Relaxed point defects in CoIr2 (Immm)

Each is one defect in a periodic cell, named by the atoms that it adds and removes. Nearby atoms may have rearranged, and its site needn't be the most stable one. Unless it was free, the lattice is the bulk crystal's, which may come from another functional.

Ge in place of one Ir atom (Co19GeIr37, net moment 31.4 μB), relaxed in r2SCAN:
57
Lattice="-5.3606 0 7.9203 -6.7007 -5.5815 -3.9601 -1.3401 -9.3025 3.9601" pbc="T T T"
Ir -6.701 -9.297 -1.302
Ge -6.701 -5.582 -1.308
Co -8.04 -11.17 0
Co -8.083 -7.468 0.016
Co -5.322 -7.466 0.017
Co -5.322 -3.697 0.013
Co -2.67 -3.711 0.004
Ir -6.704 -5.582 1.244
Ir -6.706 -13.025 1.312
Ir -9.382 -9.307 1.305
Ir -6.702 -9.306 1.307
Ir -4.021 -9.301 1.303
Ir -9.377 -5.583 1.304
Ir -4.025 -5.583 1.299
Ir -1.333 -1.861 1.316
Ir -5.364 -3.717 2.65
Ir -8.039 -11.171 2.657
Ir -5.353 -11.165 2.662
Ir -10.722 -7.444 2.651
Ir -8.038 -7.446 2.654
Ir -5.363 -7.448 2.652
Ir -2.679 -7.44 2.652
Ir -8.041 -3.717 2.655
Ir -2.685 -3.725 2.664
Co -6.704 -5.582 3.939
Co -9.419 -12.996 3.977
Co -9.386 -9.297 3.967
Co -6.699 -9.302 3.957
Co -4.012 -9.299 3.974
Co -9.383 -5.581 3.966
Co -4.023 -5.594 3.961
Co -4.024 -1.863 3.958
Ir -10.721 -11.158 5.266
Ir -8.047 -11.164 5.26
Ir -5.357 -11.163 5.266
Ir -10.726 -7.444 5.272
Ir -8.046 -7.437 5.263
Ir -5.354 -7.44 5.265
Ir -2.677 -7.44 5.274
Ir -8.045 -3.723 5.263
Ir -5.358 -3.718 5.259
Ir -12.063 -13.024 6.613
Ir -9.368 -9.299 6.621
Ir -6.7 -9.301 6.616
Ir -4.036 -9.301 6.618
Ir -9.365 -5.582 6.618
Ir -6.7 -5.579 6.614
Ir -4.031 -5.58 6.622
Ir -6.7 -1.862 6.608
Co -10.731 -11.169 7.927
Co -8.038 -11.167 7.915
Co -8.036 -7.445 7.916
Co -5.366 -7.44 7.919
Co -5.358 -3.711 7.924
Ir -6.701 -9.303 9.232
Ir -6.699 -5.578 9.23
Co -6.7 -9.302 11.838
